Relaxed point defects in Hf2N2Te (C2/c)

Each is one defect in a periodic cell, named by the atoms that it adds and removes. Nearby atoms may have rearranged, and its site needn't be the most stable one. Unless it was free, the lattice is the bulk crystal's, which may come from another functional.

One interstitial Te atom (Hf24N24Te13, charge -2), relaxed in r2SCAN:
61
Lattice="4.4918 -6.1444 7.0163 4.4918 6.1444 7.0163 -8.6295 -6.1444 6.9192" pbc="T T T"
Te -0.595 -0.793 1.941
Hf 1.153 -0.008 4.16
N 1.82 -2.063 4.342
N 1.73 2.043 4.345
Te -1.554 -3.25 5.213
N 1.586 -4.105 6.168
N 1.703 -0.032 6.214
Hf -4.166 -4.099 6.284
Hf 2.343 -2.098 6.392
Hf 2.261 2.049 6.378
Hf -6.411 -6.058 7.575
Hf 0.089 -4.113 7.64
Hf 0.113 -0.022 7.592
N 0.793 -6.13 7.814
N -5.5 -4.088 7.837
N 0.746 -2.07 7.801
N 0.71 2.055 7.782
Te -2.569 -0.908 8.589
Te -2.517 -5.008 8.712
Te 3.983 1.752 8.744
Te 3.848 -1.592 8.977
N 0.597 -8.184 9.641
N -5.956 -6.129 9.631
N 0.617 0.019 9.637
N 0.65 -4.1 9.671
Hf -5.293 -8.188 9.79
Hf 1.236 -2.032 9.848
Hf 1.218 2.063 9.835
Hf 1.288 -6.161 9.859
Hf -5.274 -4.114 9.859
Hf -0.943 -8.193 11.092
Hf -0.878 -4.126 11.105
Hf -0.914 -0.01 11.094
Hf 5.662 2.062 11.147
Hf 5.656 -2.031 11.194
N -0.26 -6.167 11.307
N -0.315 -2.065 11.305
N 6.278 0.015 11.344
N -0.312 2.041 11.263
Te -3.601 -7.402 11.993
Te -3.61 -0.454 11.955
Te -3.607 -3.796 12.237
Te 2.942 -5.271 12.277
Te 2.904 -1.194 12.367
N -0.4 -8.225 13.112
N -0.385 0.021 13.127
N -0.366 -4.109 13.159
N 6.204 -2.03 13.233
Hf 0.233 -6.17 13.343
Hf 0.218 -2.04 13.35
Hf 6.838 0.054 13.411
Te -3.87 -10.242 14.025
Hf -1.914 -8.296 14.571
Hf -1.906 -4.105 14.591
Hf 4.603 -2.028 14.625
N -1.351 -6.167 14.739
N -1.34 -2.022 14.752
Te 1.897 -2.963 15.69
N -1.41 -4.099 16.631
N -1.469 -8.232 16.656
Hf -0.84 -6.188 16.789

One interstitial Te atom (Hf24N24Te13, charge -1, atomic moments summing to 0.6 μB), relaxed in r2SCAN:
61
Lattice="4.4918 -6.1444 7.0163 4.4918 6.1444 7.0163 -8.6295 -6.1444 6.9192" pbc="T T T"
Te -0.561 -0.848 1.94
Hf 1.158 -0.011 4.157
N 1.825 -2.069 4.33
N 1.753 2.044 4.33
Te -1.571 -3.252 5.222
N 1.524 -4.108 6.15
N 1.705 -0.031 6.209
Hf -4.194 -4.1 6.302
Hf 2.326 -2.106 6.373
Hf 2.265 2.048 6.372
Hf -6.445 -6.094 7.573
Hf 0.076 -4.105 7.642
Hf 0.131 -0.023 7.602
N 0.78 -6.13 7.827
N -5.629 -4.095 7.799
N 0.76 -2.073 7.816
N 0.725 2.05 7.794
Te -2.558 -0.856 8.611
Te -2.547 -4.959 8.718
Te 3.975 1.721 8.745
Te 3.931 -1.587 8.926
N 0.61 -8.186 9.649
N -5.952 -6.134 9.616
N 0.671 -4.099 9.678
N 0.65 0.008 9.651
Hf -5.285 -8.193 9.787
Hf -5.283 -4.117 9.826
Hf 1.296 -6.163 9.865
Hf 1.255 -2.044 9.861
Hf 1.228 2.064 9.85
Hf -0.933 -8.187 11.096
Hf -0.864 -4.123 11.109
Hf -0.892 -0.015 11.099
Hf 5.652 2.057 11.139
Hf 5.678 -2.022 11.196
N -0.249 -6.163 11.311
N -0.288 -2.066 11.308
N 6.302 0.018 11.34
N -0.306 2.039 11.281
Te -3.571 -7.368 12.004
Te -3.574 -0.459 12.033
Te -3.609 -3.779 12.219
Te 2.95 -5.277 12.278
Te 2.924 -1.212 12.345
N -0.409 -8.219 13.131
N -0.392 0.015 13.143
N -0.359 -4.109 13.165
N 6.207 -2.034 13.232
Hf 0.245 -6.168 13.344
Hf 0.233 -2.038 13.357
Hf 6.811 0.062 13.421
Te -4.11 -10.246 13.961
Hf -1.945 -8.269 14.556
Hf -1.899 -4.108 14.588
Hf 4.612 -2.036 14.632
N -1.348 -6.169 14.744
N -1.339 -2.029 14.751
Te 1.903 -2.933 15.701
N -1.447 -8.223 16.639
N -1.39 -4.103 16.631
Hf -0.822 -6.184 16.781

One interstitial Hf atom (Hf25N24Te12, charge +4), loosely relaxed in r2SCAN:
61
Lattice="4.4918 -6.1444 7.0163 4.4918 6.1444 7.0163 -8.6295 -6.1444 6.9192" pbc="T T T"
Te -0.485 -0.419 1.655
Hf 1.159 0.014 4.148
N 1.768 -2.04 4.315
N 1.793 2.039 4.299
Te -1.511 -3.287 5.242
Hf -4.123 -4.095 6.223
N 1.615 0.029 6.174
N 1.877 -4.107 6.255
Hf 2.19 -1.969 6.372
Hf 2.274 2.035 6.404
Hf -6.272 -6.328 7.596
N -6.495 -4.113 7.614
Hf 0.112 -4.111 7.631
Hf 0.048 0.012 7.636
N 0.704 -6.162 7.801
N 0.689 -2.041 7.799
N 0.73 2.042 7.827
Te -2.619 -4.82 8.678
Te -2.572 -0.755 8.72
Te 4.006 1.571 8.755
Te 3.884 -2.224 8.895
N -5.844 -6.165 9.604
N 0.671 -8.193 9.674
N 0.599 -4.101 9.654
N 0.652 0.001 9.658
Hf -5.269 -8.254 9.818
Hf -5.35 -4.099 9.84
Hf 1.322 2.033 9.83
Hf 1.231 -6.136 9.874
Hf 1.194 -2.057 9.862
Hf -0.85 -8.22 11.082
Hf -0.942 -4.103 11.102
Hf -0.842 -0.008 11.088
Hf 5.665 -2.042 11.194
Hf 5.693 2.044 11.185
N -0.297 -6.171 11.306
N -0.303 -2.055 11.32
N 6.272 -0.026 11.333
N -0.222 2.033 11.301
Te 2.963 -5.312 12.173
Te -3.642 -3.675 12.188
Te -3.638 -7.84 12.312
Te 2.945 -1.24 12.255
N -0.344 -4.105 13.13
N -0.291 -8.234 13.21
N 6.121 -2.1 13.21
N -0.307 0.005 13.197
Hf 0.337 -6.092 13.303
Hf 0.337 -2.088 13.311
Hf 6.691 -0.081 13.399
Hf -3.892 -10.266 14.042
Hf -1.785 -8.044 14.576
Hf -1.911 -4.106 14.566
N -1.27 -6.084 14.742
Hf 4.554 -2.086 14.66
N -1.252 -2.132 14.776
Te 1.924 -2.836 15.803
N -1.38 -8.206 16.601
N -1.421 -4.11 16.659
Hf -0.809 -6.136 16.798
Te 0.905 -6.019 19.093

One interstitial Hf atom (Hf25N24Te12, charge +3, atomic moments summing to 0.7 μB), loosely relaxed in r2SCAN:
61
Lattice="4.4918 -6.1444 7.0163 4.4918 6.1444 7.0163 -8.6295 -6.1444 6.9192" pbc="T T T"
Te -0.484 -0.418 1.673
Hf 1.165 0.014 4.151
N 1.769 -2.042 4.333
N 1.795 2.04 4.295
Te -1.526 -3.35 5.274
N 1.633 0.038 6.182
Hf -4.24 -4.1 6.274
N 1.952 -4.1 6.283
Hf 2.226 -1.965 6.373
Hf 2.289 2.039 6.398
Hf -6.334 -6.295 7.583
N -6.327 -4.113 7.625
Hf 0.14 -4.106 7.629
Hf 0.07 0.011 7.635
N 0.712 -6.157 7.793
N 0.708 -2.041 7.795
N 0.74 2.042 7.833
Te -2.626 -4.82 8.669
Te -2.567 -0.765 8.698
Te 4.007 1.598 8.777
Te 3.913 -2.195 8.91
N -5.875 -6.175 9.606
N 0.61 -4.1 9.65
N 0.675 -8.193 9.674
N 0.664 0 9.658
Hf -5.278 -8.245 9.806
Hf -5.376 -4.107 9.772
Hf 1.314 2.035 9.847
Hf 1.233 -6.137 9.871
Hf 1.204 -2.056 9.862
Hf -0.856 -8.212 11.085
Hf -0.941 -4.101 11.099
Hf -0.842 -0.013 11.091
Hf 5.68 -2.043 11.199
Hf 5.707 2.046 11.195
N -0.3 -6.164 11.293
N -0.3 -2.06 11.306
N -0.24 2.034 11.307
N 6.273 -0.016 11.355
Te 2.956 -5.344 12.189
Te -3.639 -3.676 12.168
Te -3.632 -7.809 12.276
Te 2.944 -1.276 12.26
N -0.356 -4.105 13.119
N -0.332 -8.21 13.189
N 6.144 -2.103 13.223
N -0.341 -0.014 13.178
Hf 0.307 -6.104 13.313
Hf 0.312 -2.082 13.319
Hf 6.723 -0.075 13.408
Hf -3.954 -10.25 14.005
Hf -1.846 -8.082 14.57
Hf -1.915 -4.104 14.564
N -1.271 -6.086 14.75
Hf 4.572 -2.086 14.657
N -1.248 -2.126 14.778
Te 1.92 -2.847 15.794
N -1.401 -8.191 16.611
N -1.431 -4.107 16.666
Hf -0.816 -6.147 16.789
Te 0.921 -6.019 19.081

N in place of one Te atom (Hf24N25Te11, charge -1), loosely relaxed in r2SCAN:
60
Lattice="4.4918 -6.1444 7.0163 4.4918 6.1444 7.0163 -8.6295 -6.1444 6.9192" pbc="T T T"
Te -0.522 -0.55 1.809
Hf 1.232 -0.074 4.228
N 1.899 -2.069 4.357
N 1.76 2.021 4.36
Te -1.494 -3.507 5.252
N 1.818 -4.1 6.262
N 1.822 -0.026 6.256
Hf -4.368 -4.046 6.351
Hf 2.356 2.029 6.389
Hf 2.666 -2.094 6.626
Hf -6.496 -6.156 7.562
Hf 0.227 -4.081 7.632
Hf 0.235 -0.058 7.614
N -5.959 -4.099 7.729
N 0.758 -6.151 7.808
N 0.785 2.021 7.819
N 4.22 -2.263 7.91
N 0.915 -2.063 7.87
Te -2.617 -4.742 8.715
Te -2.647 -0.703 8.712
Te 3.971 1.398 8.839
N -5.948 -6.142 9.593
N 0.676 -8.211 9.667
N 0.681 -4.109 9.707
N 0.629 -0.013 9.697
Hf -5.287 -8.194 9.802
Hf -5.392 -4.087 9.767
Hf 1.273 -6.165 9.87
Hf 1.234 -2.057 9.927
Hf 1.262 2.017 9.874
Hf -0.933 -8.185 11.108
Hf -0.927 -4.138 11.111
Hf -0.943 0.019 11.123
Hf 5.647 -2.048 11.242
Hf 5.744 2.102 11.231
N -0.266 -6.162 11.28
N -0.325 -2.069 11.276
N -0.306 2.037 11.283
N 6.283 -0.013 11.391
Te -3.532 -7.226 11.879
Te -3.654 -3.255 12.147
Te 2.976 -1.5 12.102
Te 2.965 -5.598 12.29
N -0.502 -8.214 13.119
N -0.424 -0.012 13.15
N -0.455 -4.13 13.151
N 6.206 -2.065 13.23
Hf 0.108 -6.225 13.385
Hf 0.153 -2.076 13.358
Hf 6.845 0.002 13.416
Hf -2.399 -8.251 14.603
Hf -2.01 -4.119 14.598
Hf 4.655 -2.086 14.673
N -1.478 -6.171 14.752
N -1.369 -2.059 14.757
Te 1.945 -2.76 15.563
N -1.63 -8.212 16.589
N -1.413 -4.119 16.616
Hf -0.887 -6.205 16.771
Te 0.877 -5.319 19.142

N in place of one Hf atom (Hf23N25Te12, charge +1), loosely relaxed in r2SCAN:
60
Lattice="4.4918 -6.1444 7.0163 4.4918 6.1444 7.0163 -8.6295 -6.1444 6.9192" pbc="T T T"
Te -0.367 -0.407 1.492
Hf 1.211 0.033 4.134
N 1.781 -1.992 4.243
N 1.861 2.043 4.327
Te -1.598 -3.606 5.214
N 1.648 -4.077 6.133
N 1.672 0.002 6.158
Hf -4.263 -4.203 6.295
Hf 2.299 -2.042 6.325
Hf 2.299 2.06 6.402
Hf 0.091 -4.087 7.591
Hf 0.14 -0.034 7.639
N 0.661 -6.153 7.746
N 0.737 -2.058 7.769
N 0.709 2.025 7.776
N -5.783 -4.265 7.928
N -6.238 -5.478 8.244
Te -2.603 -4.752 8.722
Te 3.971 -2.698 8.712
Te -2.629 -0.424 8.699
Te 3.957 1.437 8.747
N -5.842 -5.929 9.438
N 0.606 -8.216 9.628
N 0.609 -4.123 9.634
Hf -5.3 -8.248 9.67
N 0.658 -0.026 9.651
Hf 1.161 -6.178 9.789
Hf 1.237 -2.095 9.846
Hf 1.228 2.034 9.836
Hf -5.123 -3.901 10.013
Hf -0.959 -8.236 11.103
Hf -0.931 -4.107 11.099
Hf 5.637 2.09 11.121
Hf 5.61 -2.059 11.153
Hf -0.849 -0.032 11.177
N -0.31 -6.201 11.271
N -0.325 -2.102 11.252
N 6.186 -0.012 11.293
N -0.321 2.046 11.259
Te 2.985 -5.854 12.026
Te -3.656 -7.423 12.133
Te 2.944 -1.574 12.191
Te -3.595 -3.286 12.316
N -0.116 -0.023 13.036
N -0.395 -4.18 13.125
N -0.487 -8.27 13.193
N 6.137 -2.065 13.18
Hf 0.157 -6.188 13.316
Hf 6.688 0.006 13.347
Hf 0.194 -2.031 13.363
Hf -2.001 -8.15 14.579
Hf -1.931 -4.094 14.565
Hf 4.569 -2.088 14.604
N -1.384 -6.184 14.776
N -1.273 -2.175 14.763
Te 1.896 -2.682 15.731
N -1.417 -8.189 16.625
N -1.406 -4.115 16.664
Hf -0.858 -6.142 16.839
Te 0.861 -5.618 19.381

N in place of one Hf atom (Hf23N25Te12, charge +3), loosely relaxed in r2SCAN:
60
Lattice="4.4918 -6.1444 7.0163 4.4918 6.1444 7.0163 -8.6295 -6.1444 6.9192" pbc="T T T"
Hf 1.207 0.004 4.115
N 1.719 -2.086 4.281
N 1.768 2.051 4.329
Te -1.459 -3.238 5.143
N 1.661 -4.119 6.179
Hf -3.978 -3.921 6.228
N 1.647 -0.022 6.179
Hf 2.236 -2.058 6.294
Hf 2.223 2.018 6.389
N -5.993 -5.359 6.94
N -5.71 -4.2 7.582
Hf 0.101 -4.085 7.611
Hf 0.086 -0.03 7.594
N 0.708 -6.149 7.826
N 0.728 -2.044 7.815
N 0.707 2.022 7.819
Te 4.142 -5.476 8.491
Te -2.581 -4.81 8.721
Te 3.975 1.354 8.732
Te 3.909 -2.7 8.832
Te -2.607 -0.646 8.813
N 0.687 -8.193 9.671
Hf -5.319 -8.148 9.731
Hf -5.335 -4.226 9.744
N 0.639 -4.069 9.678
N 0.574 0.002 9.67
N -5.81 -6.157 9.819
Hf 1.253 -6.127 9.845
Hf 1.279 2.03 9.832
Hf 1.202 -2.023 9.898
Hf -0.883 -8.189 11.068
Hf -0.872 -4.092 11.082
Hf -0.921 0.003 11.064
Hf 5.687 2.012 11.126
Hf 5.645 -2.087 11.181
N -0.297 -6.148 11.274
N 6.289 -0.061 11.341
N -0.239 2.034 11.326
N -0.337 -1.994 11.354
Te -3.642 -3.608 12.098
Te -3.625 -7.736 12.248
Te 2.934 -5.426 12.229
Te 2.902 -1.244 12.229
Te -3.622 -0.848 12.657
N -0.3 -8.173 13.145
N -0.362 -4.111 13.137
N 6.125 -2.083 13.232
Hf 0.287 -6.097 13.3
N -0.47 0.237 13.323
Hf 0.155 -2.107 13.441
Hf 6.705 -0.025 13.371
Hf -1.885 -8.141 14.508
Hf 4.574 -2.055 14.648
Hf -1.904 -4.136 14.662
N -1.283 -6.185 14.751
N -1.303 -2.191 14.788
Te 1.909 -2.756 15.746
N -1.491 -8.263 16.55
N -1.377 -4.187 16.674
Hf -0.826 -6.244 16.807

N in place of one Hf atom (Hf23N25Te12, charge -1), loosely relaxed in r2SCAN:
60
Lattice="4.4918 -6.1444 7.0163 4.4918 6.1444 7.0163 -8.6295 -6.1444 6.9192" pbc="T T T"
Te -0.603 -0.693 1.758
Hf 1.1 0.035 4.107
N 1.758 -1.992 4.248
N 1.844 2.033 4.316
Te -1.593 -3.444 5.235
N 1.675 -4.083 6.146
N 1.635 0 6.147
Hf -4.268 -4.217 6.286
Hf 2.287 -2.022 6.321
Hf 2.294 2.037 6.394
Hf 0.128 -4.115 7.608
Hf 0.094 -0.031 7.619
N 0.725 -6.159 7.756
N 0.744 -2.06 7.778
N 0.724 2.036 7.777
N -5.769 -4.239 7.919
N -6.297 -5.461 8.209
Te -2.597 -0.748 8.642
Te -2.582 -4.846 8.713
Te 3.987 -2.766 8.723
Te 3.956 1.342 8.736
N -5.901 -5.928 9.414
N 0.572 -8.221 9.621
N 0.653 -4.132 9.642
N 0.631 -0.015 9.648
Hf -5.333 -8.247 9.657
Hf 1.266 -6.22 9.797
Hf 1.233 -2.074 9.848
Hf 1.226 2.028 9.833
Hf -5.147 -3.921 10
Hf -0.959 -8.223 11.103
Hf -0.892 -4.142 11.091
Hf -0.925 -0.018 11.144
Hf 5.635 2.071 11.138
N -0.322 -2.105 11.249
Hf 5.637 -2.021 11.164
N -0.276 -6.22 11.292
N 6.245 -0.003 11.317
N -0.314 2.046 11.257
Te -3.666 -7.396 12.142
Te 2.956 -5.451 12.226
Te 2.963 -1.41 12.182
Te -3.589 -3.26 12.279
N -0.162 -0.022 13.005
N -0.385 -4.178 13.118
N -0.492 -8.282 13.189
N 6.173 -2.061 13.181
Hf 0.213 -6.191 13.325
Hf 0.181 -2.018 13.348
Hf 6.823 0.008 13.384
Hf -1.931 -4.113 14.542
Hf -1.981 -8.132 14.592
Hf 4.587 -2.069 14.597
N -1.278 -2.186 14.75
N -1.35 -6.18 14.769
Te 1.885 -2.774 15.706
N -1.398 -8.183 16.64
N -1.449 -4.103 16.64
Hf -0.79 -6.106 16.863
Te 0.855 -5.454 19.155

N in place of one Hf atom (Hf23N25Te12, charge -3), loosely relaxed in r2SCAN:
60
Lattice="4.4918 -6.1444 7.0163 4.4918 6.1444 7.0163 -8.6295 -6.1444 6.9192" pbc="T T T"
Te -0.601 -0.586 1.799
Hf 1.178 -0.006 4.092
N 1.691 2.065 4.334
N 1.706 -2.081 4.352
Te -1.589 -3.388 5.237
N 1.648 -4.104 6.224
N 1.668 -0.004 6.203
Hf -4.346 -4.051 6.318
Hf 2.26 2.06 6.335
Hf 2.26 -2.045 6.359
Hf 0.096 -4.095 7.632
Hf 0.098 0.007 7.578
N 0.686 -6.14 7.81
N -5.747 -3.957 7.767
N 0.701 -2.034 7.809
N 0.701 2.059 7.799
Te -2.602 -0.751 8.689
Te -2.586 -4.678 8.799
Te 3.944 -2.715 8.769
Te 3.908 1.361 8.797
N 0.567 0.021 9.646
N 0.582 -8.191 9.659
Hf -5.345 -4.168 9.74
N 0.646 -4.075 9.678
Hf -5.361 -8.158 9.756
Hf 1.244 -6.168 9.824
N -5.809 -6.153 9.876
Hf 1.212 -2.035 9.858
Hf 1.196 2.061 9.851
Hf -1.024 -0.005 10.991
Hf -0.96 -8.159 11.112
Hf -0.918 -4.089 11.105
Hf 5.634 -2.046 11.142
Hf 5.6 2.046 11.173
N -0.332 -6.14 11.272
N -0.36 -2.016 11.269
N -0.373 2.04 11.262
N 6.223 0.004 11.389
Te -3.639 -7.611 12.245
Te -3.666 -3.488 12.226
Te 2.928 -1.365 12.195
Te 2.885 -5.416 12.3
N -0.379 -8.148 13.113
N -0.428 -4.132 13.132
N -0.381 -0.012 13.083
N 6.141 -2.046 13.222
Hf 0.207 -6.126 13.322
Hf 0.07 -2.088 13.429
Hf 6.788 0.004 13.407
N 0.823 -0.024 13.569
Hf -1.924 -8.176 14.626
Hf -1.983 -4.132 14.617
Hf 4.576 -2.047 14.622
N -1.294 -6.134 14.79
N -1.349 -2.18 14.812
Te 1.867 -2.751 15.718
N -1.463 -8.15 16.684
N -1.52 -4.123 16.677
Hf -0.85 -6.118 16.895
Te 0.821 -5.582 19.194

N in place of one Hf atom (Hf23N25Te12, charge -5), loosely relaxed in r2SCAN:
60
Lattice="4.4918 -6.1444 7.0163 4.4918 6.1444 7.0163 -8.6295 -6.1444 6.9192" pbc="T T T"
Te -0.622 -0.651 1.765
Hf 1.056 -0.014 4.079
N 1.653 -2.083 4.31
N 1.645 2.075 4.302
Te -1.589 -3.398 5.146
N 1.699 -4.1 6.157
N 1.617 -0.003 6.166
Hf -4.369 -4.154 6.337
Hf 2.251 -2.028 6.284
Hf 2.24 2.044 6.277
Hf 0.158 -4.09 7.606
Hf 0.099 -0.001 7.598
N -5.811 -3.966 7.716
N 0.721 -6.147 7.755
N 0.716 -2.038 7.777
N 0.7 2.059 7.761
Te -2.463 -4.504 8.571
Te -2.606 -0.619 8.614
Te 3.942 -2.731 8.734
Te 3.931 1.347 8.712
N -4.656 -6.161 9.456
N 0.571 -8.189 9.604
Hf -5.389 -8.133 9.64
N 0.679 -4.1 9.632
N 0.645 0.014 9.63
Hf -5.373 -4.192 9.673
Hf 1.244 -6.181 9.786
Hf 1.225 -2.039 9.837
Hf 1.195 2.062 9.825
N -5.986 -6.158 9.898
Hf -0.967 -8.174 11.076
Hf -0.921 -4.093 11.058
Hf 5.638 -2.042 11.103
Hf -0.918 0.019 11.124
Hf 5.624 2.047 11.118
N -0.331 -6.145 11.22
N -0.345 -2.067 11.212
N -0.375 2.08 11.203
N 6.238 0.004 11.337
Te -3.667 -3.563 12.15
Te -3.647 -7.696 12.237
Te 2.943 -1.351 12.193
Te 2.845 -5.4 12.272
N -0.167 0.013 12.96
N -0.414 -8.159 13.072
N -0.441 -4.114 13.074
N 6.169 -2.046 13.179
Hf 0.185 -6.134 13.282
Hf 0.092 -1.969 13.37
Hf 6.811 0.003 13.353
Hf -1.971 -4.118 14.544
Hf -1.933 -8.183 14.574
Hf 4.588 -2.049 14.577
N -1.31 -6.138 14.744
N -1.392 -2.168 14.712
Te 1.883 -2.711 15.634
N -1.436 -8.151 16.65
N -1.478 -4.126 16.625
Hf -0.832 -6.128 16.829
Te 0.844 -5.66 19.149

N in place of one Hf atom (Hf23N25Te12, charge +2, atomic moments summing to 0.7 μB), loosely relaxed in r2SCAN:
60
Lattice="4.4918 -6.1444 7.0163 4.4918 6.1444 7.0163 -8.6295 -6.1444 6.9192" pbc="T T T"
Te -0.55 -0.249 1.779
Hf 1.234 -0.038 4.114
N 1.791 -2.1 4.325
N 1.752 2.048 4.314
Te -1.462 -3.184 5.182
N 1.702 -4.137 6.211
Hf -3.984 -3.92 6.237
N 1.684 -0.023 6.202
Hf 2.299 -2.063 6.36
Hf 2.217 2.043 6.372
N -6.027 -5.342 6.921
N -5.737 -4.216 7.585
Hf 0.117 -4.082 7.612
Hf 0.131 -0.038 7.587
N 0.663 -6.164 7.805
N 0.745 -2.058 7.816
N 0.701 2.025 7.807
Te -2.58 -4.778 8.733
Te 3.988 1.624 8.722
Te 3.964 -2.551 8.766
Te -2.586 -0.608 8.782
Hf -5.294 -8.154 9.741
N 0.611 -8.211 9.653
Hf -5.362 -4.217 9.73
N 0.671 -4.086 9.672
N 0.643 0.001 9.654
N -5.797 -6.164 9.812
Hf 1.238 -6.191 9.808
Hf 1.282 2.06 9.821
Hf 1.285 -2.043 9.864
Hf -0.866 -0.017 11.032
Hf -0.911 -8.195 11.091
Hf -0.838 -4.091 11.068
Hf 5.61 -2.088 11.13
Hf 5.71 2.027 11.161
N -0.311 -6.159 11.291
N -0.295 -2 11.338
N 6.28 -0.06 11.344
N -0.23 2.019 11.327
Te -3.641 -3.491 12.105
Te -3.593 -7.485 12.189
Te 2.93 -5.38 12.246
Te 2.87 -1.18 12.264
Te -3.593 -0.709 12.417
N -0.358 -4.11 13.138
N -0.332 -8.191 13.157
N 6.088 -2.082 13.212
Hf 0.254 -6.115 13.299
N -0.519 0.249 13.327
Hf 0.167 -2.11 13.427
Hf 6.703 -0.057 13.422
Hf -1.952 -8.129 14.531
Hf 4.531 -2.077 14.618
N -1.311 -6.177 14.744
Hf -1.896 -4.115 14.672
N -1.291 -2.169 14.789
Te 1.893 -2.77 15.773
N -1.485 -8.258 16.55
N -1.366 -4.182 16.678
Hf -0.847 -6.244 16.82

N in place of one Hf atom (Hf23N25Te12, charge -2, atomic moments summing to 0.8 μB), loosely relaxed in r2SCAN:
60
Lattice="4.4918 -6.1444 7.0163 4.4918 6.1444 7.0163 -8.6295 -6.1444 6.9192" pbc="T T T"
Te -0.625 -0.712 1.77
Hf 1.116 0.055 4.078
N 1.763 -1.989 4.259
N 1.814 2.056 4.332
Te -1.575 -3.445 5.223
N 1.688 -4.079 6.153
N 1.651 0.008 6.15
Hf -4.27 -4.216 6.317
Hf 2.292 -2.011 6.311
Hf 2.295 2.047 6.382
Hf 0.139 -4.107 7.609
Hf 0.109 -0.02 7.613
N 0.725 -6.152 7.761
N 0.749 -2.051 7.78
N 0.726 2.045 7.78
N -5.768 -4.199 7.879
N -6.416 -5.446 8.199
Te -2.589 -0.715 8.64
Te -2.551 -4.808 8.708
Te 3.987 -2.773 8.728
Te 3.957 1.334 8.75
N -5.947 -5.985 9.453
Hf -5.354 -8.173 9.64
N 0.566 -8.217 9.624
N 0.661 -4.124 9.645
N 0.645 -0.007 9.648
Hf 1.259 -6.215 9.801
Hf 1.236 -2.066 9.849
Hf 1.227 2.038 9.837
Hf -5.192 -4.009 9.923
Hf -0.953 -8.223 11.115
Hf -0.887 -4.139 11.099
Hf 5.654 2.077 11.134
N -0.321 -2.103 11.245
Hf 5.657 -2.031 11.157
Hf -0.906 -0.01 11.151
N -0.284 -6.213 11.293
N 6.249 0.007 11.325
N -0.314 2.049 11.257
Te -3.652 -7.46 12.158
Te 2.943 -5.454 12.243
Te -3.599 -3.349 12.237
Te 2.973 -1.414 12.18
N -0.138 -0.022 13.004
N -0.382 -4.175 13.12
N -0.468 -8.273 13.184
N 6.181 -2.05 13.189
Hf 0.205 -6.194 13.336
Hf 0.174 -2.019 13.351
Hf 6.826 0.011 13.383
Hf -1.962 -8.189 14.612
Hf -1.93 -4.117 14.553
Hf 4.595 -2.06 14.596
N -1.298 -2.178 14.727
N -1.346 -6.185 14.771
Te 1.879 -2.733 15.708
N -1.444 -4.091 16.634
N -1.39 -8.187 16.657
Hf -0.801 -6.11 16.856
Te 0.859 -5.53 19.163

N in place of one Hf atom (Hf23N25Te12, charge -4, atomic moments summing to 0.7 μB), loosely relaxed in r2SCAN:
60
Lattice="4.4918 -6.1444 7.0163 4.4918 6.1444 7.0163 -8.6295 -6.1444 6.9192" pbc="T T T"
Te -0.61 -0.668 1.749
Hf 1.025 -0.003 4.119
N 1.682 -2.053 4.303
N 1.674 2.05 4.299
Te -1.583 -3.376 5.135
N 1.698 -4.092 6.148
N 1.614 0 6.146
Hf -4.356 -4.148 6.33
Hf 2.261 -2.035 6.305
Hf 2.251 2.052 6.308
Hf 0.149 -4.09 7.605
Hf 0.089 -0.003 7.611
N 0.725 -6.145 7.749
N -5.776 -3.96 7.738
N 0.722 -2.034 7.774
N 0.703 2.057 7.758
Te -2.472 -4.56 8.568
Te -2.603 -0.641 8.608
Te 3.947 -2.746 8.729
Te 3.929 1.332 8.705
Hf -5.42 -8.186 9.645
N 0.577 -8.189 9.598
N 0.677 -4.099 9.624
N 0.639 0.014 9.629
N -6.055 -6.151 9.704
N -4.691 -6.159 9.681
Hf -5.402 -4.125 9.705
Hf 1.255 -6.181 9.78
Hf 1.229 -2.04 9.839
Hf 1.2 2.061 9.826
Hf -0.964 -8.173 11.068
Hf -0.921 -4.099 11.051
Hf 5.624 -2.032 11.119
Hf -0.92 0.02 11.134
Hf 5.611 2.053 11.126
N -0.316 -6.149 11.214
N -0.344 -2.069 11.21
N -0.369 2.08 11.204
N 6.214 0.008 11.332
Te -3.659 -3.541 12.141
Te -3.643 -7.701 12.241
Te 2.876 -5.373 12.249
Te 2.938 -1.333 12.197
N -0.171 0.01 12.977
N -0.415 -8.159 13.068
N -0.432 -4.124 13.066
N 6.166 -2.05 13.172
Hf 0.195 -6.142 13.28
Hf 0.112 -1.982 13.347
Hf 6.809 0.008 13.351
Hf -1.963 -4.123 14.526
Hf -1.923 -8.182 14.566
Hf 4.583 -2.05 14.58
N -1.304 -6.139 14.742
N -1.358 -2.176 14.716
Te 1.878 -2.709 15.633
N -1.495 -4.129 16.624
N -1.447 -8.146 16.66
Hf -0.839 -6.125 16.831
Te 0.837 -5.651 19.14
